Relaxed structures from a DFT study of these cases:
- MoO2Br2 adsorbed on bare Cu(111)
- the reaction MoO2Br2 → MoO2Br* + Br* on bare Cu(111)

They can include metastable forms and reference structures, such as a clean host or a free molecule. Learned potentials proposed many of the starting structures, and made any amorphous part.

A slab (Br2Cu64MoO2), relaxed in r2SCAN+rVV10 with the first 32 atoms held:
69
Lattice="10.07 0 0 -5.035 8.7209 0 0 0 25" pbc="T T F"
Cu 0 1.454 6
Cu 2.518 1.454 6
Cu 5.035 1.454 6
Cu 7.552 1.454 6
Cu -1.259 3.634 6
Cu 1.259 3.634 6
Cu 3.776 3.634 6
Cu 6.294 3.634 6
Cu -2.518 5.814 6
Cu 0 5.814 6
Cu 2.518 5.814 6
Cu 5.035 5.814 6
Cu -3.776 7.994 6
Cu -1.259 7.994 6
Cu 1.259 7.994 6
Cu 3.776 7.994 6
Cu 1.259 0.727 8.056
Cu 3.776 0.727 8.056
Cu 6.294 0.727 8.056
Cu 8.811 0.727 8.056
Cu 0 2.907 8.056
Cu 2.518 2.907 8.056
Cu 5.035 2.907 8.056
Cu 7.552 2.907 8.056
Cu -1.259 5.087 8.056
Cu 1.259 5.087 8.056
Cu 3.776 5.087 8.056
Cu 6.294 5.087 8.056
Cu -2.518 7.267 8.056
Cu 0 7.267 8.056
Cu 2.518 7.267 8.056
Cu 5.035 7.267 8.056
Cu 5.013 0.005 10.074
Cu 7.568 0.016 10.077
Cu 10.064 0.005 10.1
Cu 1.25 2.173 10.104
Cu 3.781 2.189 10.095
Cu 6.304 2.164 10.133
Cu 8.812 2.17 10.101
Cu -0.004 4.362 10.094
Cu 2.52 4.386 10.118
Cu 5.025 4.362 10.09
Cu 7.545 4.363 10.097
Cu 1.255 6.53 10.104
Cu 6.282 6.543 10.096
Cu -1.27 6.554 10.104
Cu -2.505 8.717 10.126
Cu 3.753 6.558 10.151
Cu 1.271 8.054 12.013
Cu 2.537 1.463 12.123
Cu -1.284 3.638 12.094
Cu 1.263 3.635 12.111
Cu 3.772 3.637 12.128
Cu 6.265 3.636 12.135
Cu -2.576 5.79 12.138
Cu -0.05 5.757 12.104
Cu 5.02 5.802 12.13
Cu -3.77 7.979 12.102
Cu 5.018 1.449 12.164
Cu 0.06 1.484 12.162
Cu 7.532 1.494 12.195
Cu -1.272 7.997 12.231
Cu 3.785 7.99 12.182
Cu 2.479 5.838 12.28
O -0.915 6.733 13.931
Br 8.953 0.828 14.193
Mo 0.678 7.453 14.286
Br 2.337 5.715 14.882
O 5.694 0.104 15.261

A slab (Br2Cu64MoO2), relaxed in r2SCAN+rVV10 with the first 32 atoms held:
69
Lattice="10.07 0 0 -5.035 8.7209 0 0 0 25" pbc="T T F"
Cu 0 1.454 6
Cu 2.518 1.454 6
Cu 5.035 1.454 6
Cu 7.552 1.454 6
Cu -1.259 3.634 6
Cu 1.259 3.634 6
Cu 3.776 3.634 6
Cu 6.294 3.634 6
Cu -2.518 5.814 6
Cu 0 5.814 6
Cu 2.518 5.814 6
Cu 5.035 5.814 6
Cu -3.776 7.994 6
Cu -1.259 7.994 6
Cu 1.259 7.994 6
Cu 3.776 7.994 6
Cu 1.259 0.727 8.056
Cu 3.776 0.727 8.056
Cu 6.294 0.727 8.056
Cu 8.811 0.727 8.056
Cu 0 2.907 8.056
Cu 2.518 2.907 8.056
Cu 5.035 2.907 8.056
Cu 7.552 2.907 8.056
Cu -1.259 5.087 8.056
Cu 1.259 5.087 8.056
Cu 3.776 5.087 8.056
Cu 6.294 5.087 8.056
Cu -2.518 7.267 8.056
Cu 0 7.267 8.056
Cu 2.518 7.267 8.056
Cu 5.035 7.267 8.056
Cu 0.003 0.025 10.118
Cu 2.508 0.002 10.09
Cu 5.027 0.003 10.097
Cu 7.548 0.002 10.095
Cu 3.765 2.182 10.096
Cu 6.283 2.193 10.105
Cu 8.807 2.17 10.104
Cu 0.016 4.377 10.076
Cu 2.511 4.366 10.1
Cu 5.047 4.356 10.125
Cu 7.53 4.366 10.074
Cu -3.771 6.55 10.095
Cu -1.249 6.524 10.133
Cu 1.259 6.53 10.101
Cu 3.767 6.534 10.104
Cu 1.235 2.198 10.15
Cu -1.246 3.695 12.012
Cu 2.502 1.442 12.13
Cu 4.975 1.429 12.137
Cu 7.502 1.396 12.107
Cu 3.782 3.618 12.102
Cu 5.054 5.823 12.124
Cu -3.78 7.997 12.127
Cu -1.289 7.996 12.135
Cu 1.233 7.998 12.094
Cu 3.781 7.995 12.111
Cu 1.268 3.63 12.182
Cu 6.28 3.636 12.232
Cu -2.534 5.809 12.165
Cu 2.577 5.844 12.162
Cu -0.02 5.855 12.196
Cu -0.039 1.477 12.279
O 6.635 2.375 13.928
Br 1.399 5.189 14.194
Mo 8.226 3.103 14.284
Br -0.178 1.371 14.88
O -1.873 4.477 15.255

A slab (Br2Cu64MoO2), relaxed in r2SCAN+rVV10 with the first 32 atoms held:
69
Lattice="10.07 0 0 -5.035 8.7209 0 0 0 25" pbc="T T F"
Cu 0 1.454 6
Cu 2.518 1.454 6
Cu 5.035 1.454 6
Cu 7.552 1.454 6
Cu -1.259 3.634 6
Cu 1.259 3.634 6
Cu 3.776 3.634 6
Cu 6.294 3.634 6
Cu -2.518 5.814 6
Cu 0 5.814 6
Cu 2.518 5.814 6
Cu 5.035 5.814 6
Cu -3.776 7.994 6
Cu -1.259 7.994 6
Cu 1.259 7.994 6
Cu 3.776 7.994 6
Cu 1.259 0.727 8.056
Cu 3.776 0.727 8.056
Cu 6.294 0.727 8.056
Cu 8.811 0.727 8.056
Cu 0 2.907 8.056
Cu 2.518 2.907 8.056
Cu 5.035 2.907 8.056
Cu 7.552 2.907 8.056
Cu -1.259 5.087 8.056
Cu 1.259 5.087 8.056
Cu 3.776 5.087 8.056
Cu 6.294 5.087 8.056
Cu -2.518 7.267 8.056
Cu 0 7.267 8.056
Cu 2.518 7.267 8.056
Cu 5.035 7.267 8.056
Cu 5.021 0.005 10.09
Cu 10.061 0 10.105
Cu 1.27 2.196 10.12
Cu 3.761 2.168 10.103
Cu 6.289 2.178 10.085
Cu 8.803 2.182 10.073
Cu -0.001 4.356 10.114
Cu 2.499 4.36 10.117
Cu 5.029 4.378 10.105
Cu 7.55 4.357 10.098
Cu -1.272 6.543 10.087
Cu 1.252 6.547 10.095
Cu 3.781 6.548 10.103
Cu 6.281 6.55 10.109
Cu -2.545 8.718 10.128
Cu 2.53 8.718 10.128
Cu -0.03 1.482 12.084
Cu 5.046 1.454 12.115
Cu 7.54 1.47 12.142
Cu -1.287 3.63 12.141
Cu 3.774 3.621 12.103
Cu 6.291 3.616 12.12
Cu -2.504 5.802 12.107
Cu 2.494 5.844 12.098
Cu -0.023 5.857 12.122
Cu -1.254 7.984 12.124
Cu 1.236 8.012 12.133
Cu 2.525 1.437 12.197
Cu 1.25 3.715 12.218
Cu 5.031 5.751 12.163
Cu -3.784 7.999 12.189
Cu 3.726 8.021 12.191
Br 4.926 7.095 14.192
O 1.025 3.81 14.261
Mo 0.701 2.098 14.366
Br 2.858 0.975 14.817
O -0.59 1.69 15.372

A slab (Br2Cu64MoO2), relaxed in r2SCAN+rVV10 with the first 32 atoms held:
69
Lattice="10.07 0 0 -5.035 8.7209 0 0 0 25" pbc="T T F"
Cu 0 1.454 6
Cu 2.518 1.454 6
Cu 5.035 1.454 6
Cu 7.552 1.454 6
Cu -1.259 3.634 6
Cu 1.259 3.634 6
Cu 3.776 3.634 6
Cu 6.294 3.634 6
Cu -2.518 5.814 6
Cu 0 5.814 6
Cu 2.518 5.814 6
Cu 5.035 5.814 6
Cu -3.776 7.994 6
Cu -1.259 7.994 6
Cu 1.259 7.994 6
Cu 3.776 7.994 6
Cu 1.259 0.727 8.056
Cu 3.776 0.727 8.056
Cu 6.294 0.727 8.056
Cu 8.811 0.727 8.056
Cu 0 2.907 8.056
Cu 2.518 2.907 8.056
Cu 5.035 2.907 8.056
Cu 7.552 2.907 8.056
Cu -1.259 5.087 8.056
Cu 1.259 5.087 8.056
Cu 3.776 5.087 8.056
Cu 6.294 5.087 8.056
Cu -2.518 7.267 8.056
Cu 0 7.267 8.056
Cu 2.518 7.267 8.056
Cu 5.035 7.267 8.056
Cu 2.488 0.016 10.066
Cu 5.056 0.008 10.094
Cu 1.246 2.189 10.085
Cu 3.784 2.17 10.117
Cu 6.279 2.174 10.118
Cu 8.803 2.19 10.09
Cu -2.524 4.379 10.129
Cu -0.006 4.364 10.095
Cu 2.51 4.376 10.122
Cu 5.031 4.36 10.088
Cu -3.762 6.55 10.133
Cu -1.268 6.534 10.071
Cu 1.251 6.534 10.114
Cu 3.761 6.541 10.105
Cu 2.509 8.718 10.103
Cu 5.039 8.712 10.124
Cu -1.266 8.059 11.967
Cu -0.016 1.464 12.137
Cu 2.48 1.498 12.107
Cu 7.557 1.466 12.121
Cu 1.242 3.622 12.123
Cu 3.778 3.632 12.132
Cu 6.278 3.619 12.133
Cu -0.032 5.78 12.136
Cu 5.023 5.793 12.1
Cu 3.782 8.008 12.121
Cu 5.029 1.46 12.244
Cu -1.263 3.618 12.154
Cu -2.524 5.756 12.238
Cu 2.532 5.788 12.192
Cu -3.811 8.024 12.219
Cu 1.259 7.994 12.162
O -2.516 7.219 13.627
Mo -0.861 6.826 14.345
Br 1.873 6.8 14.419
Br 4.541 0.648 14.695
O -0.999 5.682 15.555

A slab (Br2Cu64MoO2), relaxed in r2SCAN+rVV10 with the first 32 atoms held:
69
Lattice="10.07 0 0 -5.035 8.7209 0 0 0 25" pbc="T T F"
Cu 0 1.454 6
Cu 2.518 1.454 6
Cu 5.035 1.454 6
Cu 7.552 1.454 6
Cu -1.259 3.634 6
Cu 1.259 3.634 6
Cu 3.776 3.634 6
Cu 6.294 3.634 6
Cu -2.518 5.814 6
Cu 0 5.814 6
Cu 2.518 5.814 6
Cu 5.035 5.814 6
Cu -3.776 7.994 6
Cu -1.259 7.994 6
Cu 1.259 7.994 6
Cu 3.776 7.994 6
Cu 1.259 0.727 8.056
Cu 3.776 0.727 8.056
Cu 6.294 0.727 8.056
Cu 8.811 0.727 8.056
Cu 0 2.907 8.056
Cu 2.518 2.907 8.056
Cu 5.035 2.907 8.056
Cu 7.552 2.907 8.056
Cu -1.259 5.087 8.056
Cu 1.259 5.087 8.056
Cu 3.776 5.087 8.056
Cu 6.294 5.087 8.056
Cu -2.518 7.267 8.056
Cu 0 7.267 8.056
Cu 2.518 7.267 8.056
Cu 5.035 7.267 8.056
Cu 5.031 0 10.121
Cu -1.265 2.191 10.108
Cu 1.25 2.189 10.098
Cu 3.779 2.178 10.107
Cu 6.28 2.177 10.103
Cu -2.503 4.372 10.132
Cu -0.013 4.351 10.082
Cu 2.501 4.368 10.09
Cu 5.031 4.367 10.09
Cu 3.764 6.54 10.093
Cu 6.292 6.538 10.107
Cu -1.267 6.556 10.117
Cu 1.248 6.555 10.104
Cu -2.51 8.716 10.12
Cu 2.5 8.714 10.101
Cu 5.029 8.719 10.083
Cu 0.006 1.423 12.118
Cu 7.553 1.442 12.099
Cu 2.487 1.479 12.119
Cu 1.264 3.647 12.137
Cu 3.76 3.661 12.122
Cu 6.274 3.657 12.102
Cu 0.005 5.8 12.093
Cu 2.511 5.813 12.14
Cu 5.004 5.82 12.119
Cu -3.8 8.015 12.127
Cu 3.778 7.987 12.121
Cu 5.017 1.518 12.166
Cu -1.262 3.571 12.21
Cu -2.543 5.852 12.191
Cu -1.27 8.004 12.192
Cu 1.286 7.983 12.186
Br 5.131 0.173 14.199
O -1.093 3.462 14.262
Mo -0.765 5.173 14.364
Br -2.913 6.312 14.82
O 0.527 5.574 15.371

A slab (Br2Cu64MoO2), relaxed in r2SCAN+rVV10 with the first 32 atoms held:
69
Lattice="10.07 0 0 -5.035 8.7209 0 0 0 25" pbc="T T F"
Cu 0 1.454 6
Cu 2.518 1.454 6
Cu 5.035 1.454 6
Cu 7.552 1.454 6
Cu -1.259 3.634 6
Cu 1.259 3.634 6
Cu 3.776 3.634 6
Cu 6.294 3.634 6
Cu -2.518 5.814 6
Cu 0 5.814 6
Cu 2.518 5.814 6
Cu 5.035 5.814 6
Cu -3.776 7.994 6
Cu -1.259 7.994 6
Cu 1.259 7.994 6
Cu 3.776 7.994 6
Cu 1.259 0.727 8.056
Cu 3.776 0.727 8.056
Cu 6.294 0.727 8.056
Cu 8.811 0.727 8.056
Cu 0 2.907 8.056
Cu 2.518 2.907 8.056
Cu 5.035 2.907 8.056
Cu 7.552 2.907 8.056
Cu -1.259 5.087 8.056
Cu 1.259 5.087 8.056
Cu 3.776 5.087 8.056
Cu 6.294 5.087 8.056
Cu -2.518 7.267 8.056
Cu 0 7.267 8.056
Cu 2.518 7.267 8.056
Cu 5.035 7.267 8.056
Cu 2.493 0.013 10.099
Cu 5.028 0.004 10.104
Cu 7.531 0.006 10.11
Cu 10.061 0.009 10.1
Cu -1.243 2.176 10.098
Cu 1.272 2.175 10.13
Cu 3.768 2.179 10.108
Cu 6.276 2.182 10.098
Cu 0.002 4.361 10.096
Cu 2.517 4.363 10.099
Cu 5.023 4.358 10.095
Cu 7.548 4.364 10.092
Cu -1.266 6.514 10.066
Cu 3.769 6.543 10.091
Cu -3.778 6.555 10.127
Cu 1.243 6.566 10.136
Cu -1.319 7.913 12.015
Cu 7.58 1.491 12.097
Cu -1.261 3.645 12.119
Cu 1.263 3.658 12.125
Cu 6.292 3.66 12.116
Cu 0.004 5.791 12.144
Cu 2.507 5.824 12.144
Cu 5.003 5.804 12.127
Cu 3.742 7.984 12.103
Cu -0.017 1.486 12.17
Cu 2.57 1.466 12.223
Cu 5.039 1.516 12.155
Cu 3.764 3.656 12.156
Cu -2.548 5.78 12.162
Cu -3.828 7.974 12.16
Cu 1.252 8.008 12.22
O 5.59 0.515 13.832
Br 1.024 0.601 14.333
Mo 3.882 0.661 14.387
Br -1.434 6.847 14.569
O 3.71 1.784 15.621

A slab (Br2Cu64MoO2), relaxed in r2SCAN+rVV10 with the first 32 atoms held:
69
Lattice="10.07 0 0 -5.035 8.7209 0 0 0 25" pbc="T T F"
Cu 0 1.454 6
Cu 2.518 1.454 6
Cu 5.035 1.454 6
Cu 7.552 1.454 6
Cu -1.259 3.634 6
Cu 1.259 3.634 6
Cu 3.776 3.634 6
Cu 6.294 3.634 6
Cu -2.518 5.814 6
Cu 0 5.814 6
Cu 2.518 5.814 6
Cu 5.035 5.814 6
Cu -3.776 7.994 6
Cu -1.259 7.994 6
Cu 1.259 7.994 6
Cu 3.776 7.994 6
Cu 1.259 0.727 8.056
Cu 3.776 0.727 8.056
Cu 6.294 0.727 8.056
Cu 8.811 0.727 8.056
Cu 0 2.907 8.056
Cu 2.518 2.907 8.056
Cu 5.035 2.907 8.056
Cu 7.552 2.907 8.056
Cu -1.259 5.087 8.056
Cu 1.259 5.087 8.056
Cu 3.776 5.087 8.056
Cu 6.294 5.087 8.056
Cu -2.518 7.267 8.056
Cu 0 7.267 8.056
Cu 2.518 7.267 8.056
Cu 5.035 7.267 8.056
Cu 7.543 0.021 10.118
Cu 10.064 0.002 10.095
Cu 1.24 2.191 10.107
Cu 3.765 2.184 10.088
Cu 6.286 2.186 10.114
Cu 8.795 2.165 10.093
Cu 0.017 4.387 10.076
Cu 2.508 4.368 10.098
Cu 5.033 4.358 10.106
Cu 7.547 4.357 10.101
Cu -3.772 6.536 10.115
Cu -1.282 6.53 10.128
Cu 1.249 6.548 10.098
Cu 3.782 6.545 10.095
Cu -2.52 8.71 10.113
Cu -0.02 8.708 10.104
Cu -1.17 3.636 12.011
Cu 0 1.426 12.143
Cu 4.972 1.437 12.097
Cu 2.496 1.454 12.127
Cu 3.743 3.637 12.119
Cu 2.53 5.826 12.123
Cu -3.808 7.992 12.125
Cu 1.266 8.009 12.11
Cu 3.763 8.001 12.139
Cu 7.527 1.446 12.219
Cu 1.292 3.641 12.162
Cu 6.219 3.651 12.166
Cu -2.568 5.76 12.218
Cu 0.033 5.839 12.154
Cu 5.008 5.827 12.161
Cu -1.296 8.007 12.179
O 6.859 2.684 13.819
Br -1.025 6.658 14.343
Mo 7.567 4.24 14.396
Br -0.171 3.203 14.575
O 6.675 4.919 15.642

A slab (Br2Cu64MoO2), relaxed in r2SCAN+rVV10 with the first 32 atoms held:
69
Lattice="10.07 0 0 -5.035 8.7209 0 0 0 25" pbc="T T F"
Cu 0 1.454 6
Cu 2.518 1.454 6
Cu 5.035 1.454 6
Cu 7.552 1.454 6
Cu -1.259 3.634 6
Cu 1.259 3.634 6
Cu 3.776 3.634 6
Cu 6.294 3.634 6
Cu -2.518 5.814 6
Cu 0 5.814 6
Cu 2.518 5.814 6
Cu 5.035 5.814 6
Cu -3.776 7.994 6
Cu -1.259 7.994 6
Cu 1.259 7.994 6
Cu 3.776 7.994 6
Cu 1.259 0.727 8.056
Cu 3.776 0.727 8.056
Cu 6.294 0.727 8.056
Cu 8.811 0.727 8.056
Cu 0 2.907 8.056
Cu 2.518 2.907 8.056
Cu 5.035 2.907 8.056
Cu 7.552 2.907 8.056
Cu -1.259 5.087 8.056
Cu 1.259 5.087 8.056
Cu 3.776 5.087 8.056
Cu 6.294 5.087 8.056
Cu -2.518 7.267 8.056
Cu 0 7.267 8.056
Cu 2.518 7.267 8.056
Cu 5.035 7.267 8.056
Cu -0.006 0.027 10.138
Cu 5.032 0.004 10.095
Cu 7.548 0.02 10.121
Cu 1.242 2.173 10.083
Cu 3.777 2.203 10.098
Cu 6.301 2.188 10.109
Cu 5.027 4.347 10.148
Cu 7.551 4.348 10.116
Cu -0.039 4.367 10.071
Cu 2.534 4.368 10.077
Cu -1.265 6.534 10.096
Cu 1.254 6.531 10.095
Cu 3.769 6.548 10.088
Cu 6.28 6.537 10.09
Cu -2.523 8.714 10.084
Cu -1.247 2.179 10.166
Cu 1.239 3.71 11.997
Cu 2.533 1.426 12.059
Cu 5.019 1.429 12.105
Cu -2.528 5.841 12.113
Cu -0.01 5.842 12.142
Cu 2.511 5.835 12.134
Cu 5.012 5.835 12.127
Cu -3.773 7.97 12.128
Cu -1.263 7.987 12.124
Cu 1.244 7.978 12.131
Cu 3.768 7.981 12.131
Cu 7.537 1.402 12.185
Cu -1.221 3.673 12.218
Cu 6.239 3.671 12.161
Cu 0.037 1.431 12.305
Cu 3.715 3.631 12.265
Br 7.412 2.885 14.157
O 0.479 1.461 14.293
Mo 1.27 3.027 14.307
Br 3.691 2.912 14.817
O 0.496 4.198 15.241

A slab (Br2Cu64MoO2), relaxed in r2SCAN+rVV10 with the first 32 atoms held:
69
Lattice="10.07 0 0 -5.035 8.7209 0 0 0 25" pbc="T T F"
Cu 0 1.454 6
Cu 2.518 1.454 6
Cu 5.035 1.454 6
Cu 7.552 1.454 6
Cu -1.259 3.634 6
Cu 1.259 3.634 6
Cu 3.776 3.634 6
Cu 6.294 3.634 6
Cu -2.518 5.814 6
Cu 0 5.814 6
Cu 2.518 5.814 6
Cu 5.035 5.814 6
Cu -3.776 7.994 6
Cu -1.259 7.994 6
Cu 1.259 7.994 6
Cu 3.776 7.994 6
Cu 1.259 0.727 8.056
Cu 3.776 0.727 8.056
Cu 6.294 0.727 8.056
Cu 8.811 0.727 8.056
Cu 0 2.907 8.056
Cu 2.518 2.907 8.056
Cu 5.035 2.907 8.056
Cu 7.552 2.907 8.056
Cu -1.259 5.087 8.056
Cu 1.259 5.087 8.056
Cu 3.776 5.087 8.056
Cu 6.294 5.087 8.056
Cu -2.518 7.267 8.056
Cu 0 7.267 8.056
Cu 2.518 7.267 8.056
Cu 5.035 7.267 8.056
Cu 2.515 0.002 10.083
Cu 5.033 0.003 10.092
Cu -1.265 2.203 10.114
Cu 1.252 2.195 10.104
Cu 3.776 2.185 10.097
Cu 6.29 2.182 10.094
Cu 5.029 4.347 10.05
Cu -2.515 4.376 10.144
Cu -0.003 4.365 10.119
Cu 2.511 4.364 10.118
Cu -3.772 6.542 10.075
Cu -1.267 6.532 10.144
Cu 1.248 6.534 10.121
Cu 3.759 6.563 10.079
Cu 2.53 8.716 10.129
Cu 5.014 8.715 10.113
Cu 5.016 5.763 12.011
Cu -0.002 1.451 12.106
Cu 2.525 1.453 12.115
Cu 5.029 1.459 12.137
Cu 7.528 1.469 12.123
Cu 3.788 3.62 12.139
Cu 6.272 3.627 12.134
Cu 2.541 5.829 12.136
Cu -3.762 8.014 12.09
Cu -1.257 8.021 12.13
Cu 1.235 8.016 12.125
Cu -1.296 3.632 12.191
Cu 1.295 3.614 12.171
Cu -2.58 5.845 12.226
Cu -0.006 5.852 12.185
Cu 3.754 8.019 12.286
Br 0.059 4.331 14.176
Mo 4.85 6.485 14.321
O 3.978 8.004 14.307
Br -2.847 6.79 14.922
O 4.071 5.276 15.201

A slab (Br2Cu64MoO2), relaxed in r2SCAN+rVV10 with the first 32 atoms held:
69
Lattice="10.07 0 0 -5.035 8.7209 0 0 0 25" pbc="T T F"
Cu 0 1.454 6
Cu 2.518 1.454 6
Cu 5.035 1.454 6
Cu 7.552 1.454 6
Cu -1.259 3.634 6
Cu 1.259 3.634 6
Cu 3.776 3.634 6
Cu 6.294 3.634 6
Cu -2.518 5.814 6
Cu 0 5.814 6
Cu 2.518 5.814 6
Cu 5.035 5.814 6
Cu -3.776 7.994 6
Cu -1.259 7.994 6
Cu 1.259 7.994 6
Cu 3.776 7.994 6
Cu 1.259 0.727 8.056
Cu 3.776 0.727 8.056
Cu 6.294 0.727 8.056
Cu 8.811 0.727 8.056
Cu 0 2.907 8.056
Cu 2.518 2.907 8.056
Cu 5.035 2.907 8.056
Cu 7.552 2.907 8.056
Cu -1.259 5.087 8.056
Cu 1.259 5.087 8.056
Cu 3.776 5.087 8.056
Cu 6.294 5.087 8.056
Cu -2.518 7.267 8.056
Cu 0 7.267 8.056
Cu 2.518 7.267 8.056
Cu 5.035 7.267 8.056
Cu 2.518 0.008 10.094
Cu 5.041 0.006 10.108
Cu 7.539 0.012 10.11
Cu 10.062 0.006 10.09
Cu 1.264 2.193 10.093
Cu 3.786 2.151 10.075
Cu 8.791 2.176 10.12
Cu 0 4.359 10.094
Cu 2.497 4.383 10.076
Cu 5.04 4.361 10.078
Cu 7.532 4.358 10.125
Cu -3.775 6.547 10.087
Cu -1.256 6.542 10.091
Cu 3.75 6.534 10.116
Cu 6.283 2.194 10.152
Cu 1.273 6.55 10.158
Cu 3.749 3.589 12.004
Cu 2.495 1.448 12.141
Cu 0.012 1.466 12.126
Cu -1.254 3.65 12.13
Cu 1.255 3.633 12.144
Cu -2.508 5.838 12.132
Cu -0.028 5.804 12.127
Cu 5.055 5.843 12.078
Cu -3.779 8.013 12.124
Cu -1.29 7.987 12.114
Cu 3.801 8.011 12.104
Cu 4.985 1.47 12.201
Cu 7.591 1.49 12.188
Cu 6.264 3.687 12.237
Cu 1.243 7.961 12.167
Cu 2.516 5.81 12.286
Br 6.33 0.675 14.164
Mo 3.685 4.3 14.312
O 2.806 5.817 14.3
Br 6.094 4.582 14.823
O 2.942 3.09 15.221
